Relaxed structures: Sc2Rh5AlB2

In Sc2Rh5AlB2, one B atom in 8 was replaced by C or P. All runs used one cell of 40 atoms, in which the atoms and the lattice relaxed.

Sc2Rh5AlB2 (P4/mbm), relaxed in r2SCAN:
{"group": "P4/mbm", "cell": {"a": 9.265, "c": 3.049}, "sites": [["Al", "2a", 0, 0, 0], ["B", "4g", 0.1245, 0.3755, 0], ["Rh", "2c", 0, 0.5, 0.5], ["Rh", "8j", 0.071, 0.2162, 0.5], ["Sc", "4g", 0.1746, 0.6746, 0]]}

Sc2Rh5AlB2 (P4/mbm), relaxed in PBEsol:
{"group": "P4/mbm", "cell": {"a": 9.218, "c": 3.034}, "sites": [["Al", "2a", 0, 0, 0], ["B", "4g", 0.1244, 0.3756, 0], ["Rh", "2c", 0, 0.5, 0.5], ["Rh", "8j", 0.0707, 0.216, 0.5], ["Sc", "4g", 0.1746, 0.6746, 0]]}

Sc2Rh5AlB2 (P4/mbm), relaxed in r2SCAN+SOC:
{"group": "P4/mbm", "cell": {"a": 9.269, "c": 3.046}, "sites": [["Al", "2a", 0, 0, 0], ["B", "4g", 0.1244, 0.3756, 0], ["Rh", "2c", 0, 0.5, 0.5], ["Rh", "8j", 0.0708, 0.2162, 0.5], ["Sc", "4g", 0.1748, 0.6748, 0]]}

C substituting for B in Sc2Rh5AlB2 (P4/mbm), 1 in 8, relaxed in r2SCAN:
{"group": "Amm2", "cell": {"a": 6.1, "b": 13.092, "c": 13.085}, "sites": [["Al", "4d", 0, 0.2492, 0.2496], ["Al", "4e", 0.5, 0.2494, 0.7503], ["B", "2a", 0, 0, 0.1255], ["B", "2b", 0.5, 0, 0.1224], ["B", "2b", 0.5, 0, 0.8758], ["B", "4d", 0, 0.124, 0.5], ["B", "4e", 0.5, 0.1244, 0.4999], ["C", "2a", 0, 0, 0.8742], ["Rh", "4c", 0.2454, 0, 0.9989], ["Rh", "4c", 0.2504, 0, 0.4997], ["Rh", "8f", 0.247, 0.1049, 0.8235], ["Rh", "8f", 0.25, 0.1777, 0.3937], ["Rh", "8f", 0.2503, 0.1768, 0.6068], ["Rh", "8f", 0.2505, 0.1064, 0.1768], ["Sc", "2a", 0, 0, 0.3251], ["Sc", "2a", 0, 0, 0.6744], ["Sc", "2b", 0.5, 0, 0.3242], ["Sc", "2b", 0.5, 0, 0.6745], ["Sc", "4d", 0, 0.1763, 0.0015], ["Sc", "4e", 0.5, 0.1745, 0.0004]]}

C substituting for B in Sc2Rh5AlB2 (P4/mbm), 1 in 8, relaxed in PBEsol:
{"group": "Amm2", "cell": {"a": 6.073, "b": 13.021, "c": 13.012}, "sites": [["Al", "4d", 0, 0.2492, 0.2496], ["Al", "4e", 0.5, 0.2493, 0.7503], ["B", "2a", 0, 0, 0.1258], ["B", "2b", 0.5, 0, 0.1223], ["B", "2b", 0.5, 0, 0.8761], ["B", "4d", 0, 0.1239, 0.5], ["B", "4e", 0.5, 0.1244, 0.4999], ["C", "2a", 0, 0, 0.8745], ["Rh", "4c", 0.2443, 0, 0.9988], ["Rh", "4c", 0.2505, 0, 0.4997], ["Rh", "8f", 0.2464, 0.1049, 0.8235], ["Rh", "8f", 0.2501, 0.1777, 0.3935], ["Rh", "8f", 0.2505, 0.1768, 0.607], ["Rh", "8f", 0.2506, 0.1065, 0.1768], ["Sc", "2a", 0, 0, 0.3252], ["Sc", "2a", 0, 0, 0.6743], ["Sc", "2b", 0.5, 0, 0.3244], ["Sc", "2b", 0.5, 0, 0.6747], ["Sc", "4d", 0, 0.1765, 0.0015], ["Sc", "4e", 0.5, 0.1742, 0.0002]]}

C substituting for B in Sc2Rh5AlB2 (P4/mbm), 1 in 8, relaxed in r2SCAN+SOC:
{"group": "Amm2", "cell": {"a": 6.098, "b": 13.093, "c": 13.088}, "sites": [["Al", "4d", 0, 0.2492, 0.2496], ["Al", "4e", 0.5, 0.2494, 0.7503], ["B", "2a", 0, 0, 0.1254], ["B", "2b", 0.5, 0, 0.1224], ["B", "2b", 0.5, 0, 0.8759], ["B", "4d", 0, 0.124, 0.5], ["B", "4e", 0.5, 0.1244, 0.4999], ["C", "2a", 0, 0, 0.8744], ["Rh", "4c", 0.2454, 0, 0.9989], ["Rh", "4c", 0.2504, 0, 0.4997], ["Rh", "8f", 0.247, 0.1049, 0.8235], ["Rh", "8f", 0.25, 0.1777, 0.3937], ["Rh", "8f", 0.2503, 0.1768, 0.6068], ["Rh", "8f", 0.2505, 0.1064, 0.1768], ["Sc", "2a", 0, 0, 0.3251], ["Sc", "2a", 0, 0, 0.6745], ["Sc", "2b", 0.5, 0, 0.3242], ["Sc", "2b", 0.5, 0, 0.6746], ["Sc", "4d", 0, 0.1763, 0.0014], ["Sc", "4e", 0.5, 0.1746, 0.0004]]}

C substituting for B in Sc2Rh5AlB2 (P4/mbm), 1 in 8, relaxed in HSE06:
{"group": "Amm2", "cell": {"a": 6.061, "b": 13.057, "c": 13.06}, "sites": [["Al", "4d", 0, 0.2492, 0.2495], ["Al", "4e", 0.5, 0.2493, 0.7503], ["B", "2a", 0, 0, 0.1258], ["B", "2b", 0.5, 0, 0.1224], ["B", "2b", 0.5, 0, 0.8758], ["B", "4d", 0, 0.1237, 0.5], ["B", "4e", 0.5, 0.124, 0.4999], ["C", "2a", 0, 0, 0.8738], ["Rh", "4c", 0.245, 0, 0.9987], ["Rh", "4c", 0.2501, 0, 0.4997], ["Rh", "8f", 0.2468, 0.1047, 0.8238], ["Rh", "8f", 0.2502, 0.1776, 0.3936], ["Rh", "8f", 0.2504, 0.1065, 0.1766], ["Rh", "8f", 0.2505, 0.1767, 0.607], ["Sc", "2a", 0, 0, 0.3248], ["Sc", "2a", 0, 0, 0.6749], ["Sc", "2b", 0.5, 0, 0.3243], ["Sc", "2b", 0.5, 0, 0.6745], ["Sc", "4d", 0, 0.1766, 0.0014], ["Sc", "4e", 0.5, 0.1742, 0.0005]]}

P substituting for B in Sc2Rh5AlB2 (P4/mbm), 1 in 8, relaxed in r2SCAN:
{"group": "Amm2", "cell": {"a": 6.182, "b": 13.122, "c": 13.118}, "sites": [["Al", "4d", 0, 0.2483, 0.2491], ["Al", "4e", 0.5, 0.2467, 0.2484], ["B", "2a", 0, 0, 0.1259], ["B", "2b", 0.5, 0, 0.1285], ["B", "2b", 0.5, 0, 0.8758], ["B", "4d", 0, 0.1243, 0.4991], ["B", "4e", 0.5, 0.1239, 0.4994], ["P", "2a", 0, 0, 0.8765], ["Rh", "4c", 0.2503, 0, 0.4993], ["Rh", "4c", 0.2612, 0, 0.0016], ["Rh", "8f", 0.2494, 0.1057, 0.1773], ["Rh", "8f", 0.2494, 0.177, 0.394], ["Rh", "8f", 0.2502, 0.1763, 0.6062], ["Rh", "8f", 0.2612, 0.1086, 0.8212], ["Sc", "2a", 0, 0, 0.3253], ["Sc", "2a", 0, 0, 0.6685], ["Sc", "2b", 0.5, 0, 0.3259], ["Sc", "2b", 0.5, 0, 0.6721], ["Sc", "4d", 0, 0.178, 0.005], ["Sc", "4e", 0.5, 0.1782, 0.0017]]}

P substituting for B in Sc2Rh5AlB2 (P4/mbm), 1 in 8, relaxed in PBEsol:
{"group": "Amm2", "cell": {"a": 6.156, "b": 13.049, "c": 13.044}, "sites": [["Al", "4d", 0, 0.2486, 0.2493], ["Al", "4e", 0.5, 0.2464, 0.2483], ["B", "2a", 0, 0, 0.1252], ["B", "2b", 0.5, 0, 0.1287], ["B", "2b", 0.5, 0, 0.8758], ["B", "4d", 0, 0.1243, 0.4992], ["B", "4e", 0.5, 0.1238, 0.4994], ["P", "2a", 0, 0, 0.8765], ["Rh", "4c", 0.25, 0, 0.4993], ["Rh", "4c", 0.2618, 0, 0.0017], ["Rh", "8f", 0.2491, 0.1058, 0.1773], ["Rh", "8f", 0.2495, 0.177, 0.3938], ["Rh", "8f", 0.2501, 0.1763, 0.6064], ["Rh", "8f", 0.2617, 0.1089, 0.8212], ["Sc", "2a", 0, 0, 0.3252], ["Sc", "2a", 0, 0, 0.6689], ["Sc", "2b", 0.5, 0, 0.326], ["Sc", "2b", 0.5, 0, 0.6719], ["Sc", "4d", 0, 0.1777, 0.0045], ["Sc", "4e", 0.5, 0.1782, 0.0019]]}

P substituting for B in Sc2Rh5AlB2 (P4/mbm), 1 in 8, relaxed in r2SCAN+SOC:
{"group": "Amm2", "cell": {"a": 6.186, "b": 13.116, "c": 13.115}, "sites": [["Al", "4d", 0, 0.2484, 0.2492], ["Al", "4e", 0.5, 0.2467, 0.2484], ["B", "2a", 0, 0, 0.126], ["B", "2b", 0.5, 0, 0.1285], ["B", "2b", 0.5, 0, 0.8758], ["B", "4d", 0, 0.1243, 0.4991], ["B", "4e", 0.5, 0.1239, 0.4994], ["P", "2a", 0, 0, 0.8764], ["Rh", "4c", 0.2503, 0, 0.4992], ["Rh", "4c", 0.2612, 0, 0.0016], ["Rh", "8f", 0.2494, 0.1057, 0.1773], ["Rh", "8f", 0.2494, 0.1771, 0.394], ["Rh", "8f", 0.2502, 0.1764, 0.6062], ["Rh", "8f", 0.2613, 0.1086, 0.8212], ["Sc", "2a", 0, 0, 0.3252], ["Sc", "2a", 0, 0, 0.6685], ["Sc", "2b", 0.5, 0, 0.3258], ["Sc", "2b", 0.5, 0, 0.6722], ["Sc", "4d", 0, 0.1779, 0.005], ["Sc", "4e", 0.5, 0.178, 0.0017]]}

P substituting for B in Sc2Rh5AlB2 (P4/mbm), 1 in 8, relaxed in HSE06:
{"group": "Amm2", "cell": {"a": 6.141, "b": 13.095, "c": 13.097}, "sites": [["Al", "4d", 0, 0.2482, 0.2491], ["Al", "4e", 0.5, 0.2469, 0.2483], ["B", "2a", 0, 0, 0.1265], ["B", "2b", 0.5, 0, 0.1284], ["B", "2b", 0.5, 0, 0.8759], ["B", "4d", 0, 0.1243, 0.499], ["B", "4e", 0.5, 0.124, 0.4994], ["P", "2a", 0, 0, 0.8765], ["Rh", "4c", 0.2504, 0, 0.4992], ["Rh", "4c", 0.2599, 0, 0.0014], ["Rh", "8f", 0.2496, 0.1771, 0.3939], ["Rh", "8f", 0.2496, 0.1057, 0.1772], ["Rh", "8f", 0.2503, 0.1764, 0.6062], ["Rh", "8f", 0.2601, 0.1084, 0.8212], ["Sc", "2a", 0, 0, 0.3253], ["Sc", "2a", 0, 0, 0.6685], ["Sc", "2b", 0.5, 0, 0.3258], ["Sc", "2b", 0.5, 0, 0.6724], ["Sc", "4d", 0, 0.1782, 0.0053], ["Sc", "4e", 0.5, 0.1778, 0.0016]]}
